Relaxed crystal structures

CsGdCdTe3 (Cmcm), relaxed in PBE:
{"group": "Cmcm", "cell": {"a": 4.586, "b": 17.358, "c": 11.965}, "sites": [["Cs", "4c", 0, 0.2492, 0.25], ["Gd", "4a", 0, 0, 0], ["Cd", "4c", 0, 0.5361, 0.25], ["Te", "4c", 0, 0.9345, 0.25], ["Te", "8f", 0, 0.3797, 0.5488]]}

BaGdCuTe3 (Cmcm), relaxed in PBE:
{"group": "Cmcm", "cell": {"a": 4.463, "b": 14.968, "c": 11.542}, "sites": [["Ba", "4c", 0, 0.2496, 0.25], ["Gd", "4a", 0, 0, 0], ["Cu", "4c", 0, 0.5316, 0.25], ["Te", "4c", 0, 0.9292, 0.25], ["Te", "8f", 0, 0.3629, 0.5644]]}

EuGdCuTe3 (Cmcm), relaxed in PBE:
{"group": "Cmcm", "cell": {"a": 4.336, "b": 14.377, "c": 11.466}, "sites": [["Eu", "4c", 0, 0.2428, 0.25], ["Gd", "4a", 0, 0, 0], ["Cu", "4c", 0, 0.5277, 0.25], ["Te", "4c", 0, 0.9171, 0.25], ["Te", "8f", 0, 0.3562, 0.5703]]}

CsGdZnTe3 (Cmcm), relaxed in PBE:
{"group": "Cmcm", "cell": {"a": 4.471, "b": 17.319, "c": 11.839}, "sites": [["Cs", "4c", 0, 0.2528, 0.25], ["Gd", "4a", 0, 0, 0], ["Zn", "4c", 0, 0.5354, 0.25], ["Te", "4c", 0, 0.94, 0.25], ["Te", "8f", 0, 0.3812, 0.5612]]}

LiBaGdTe3 (Cmcm), relaxed in PBE:
{"group": "Cmcm", "cell": {"a": 4.574, "b": 15.026, "c": 11.581}, "sites": [["Ba", "4c", 0, 0.2492, 0.25], ["Gd", "4a", 0, 0, 0], ["Li", "4c", 0, 0.5265, 0.25], ["Te", "4c", 0, 0.9248, 0.25], ["Te", "8f", 0, 0.3638, 0.5595]]}

NaBaGdTe3 (Cmcm), relaxed in PBE:
{"group": "Cmcm", "cell": {"a": 4.718, "b": 15.276, "c": 11.654}, "sites": [["Ba", "4c", 0, 0.2469, 0.25], ["Gd", "4a", 0, 0, 0], ["Na", "4c", 0, 0.5235, 0.25], ["Te", "4c", 0, 0.9137, 0.25], ["Te", "8f", 0, 0.3627, 0.5473]]}

LiLaGdTe3 (Cmcm), relaxed in PBE:
{"group": "Cmcm", "cell": {"a": 4.396, "b": 14.536, "c": 11.364}, "sites": [["La", "4c", 0, 0.2371, 0.25], ["Gd", "4a", 0, 0, 0], ["Li", "4c", 0, 0.5178, 0.25], ["Te", "4c", 0, 0.906, 0.25], ["Te", "8f", 0, 0.3561, 0.5697]]}

LiSrGdTe3 (Cmcm), relaxed in PBE:
{"group": "Cmcm", "cell": {"a": 4.475, "b": 14.646, "c": 11.563}, "sites": [["Sr", "4c", 0, 0.2448, 0.25], ["Gd", "4a", 0, 0, 0], ["Li", "4c", 0, 0.5221, 0.25], ["Te", "4c", 0, 0.9154, 0.25], ["Te", "8f", 0, 0.3605, 0.5654]]}
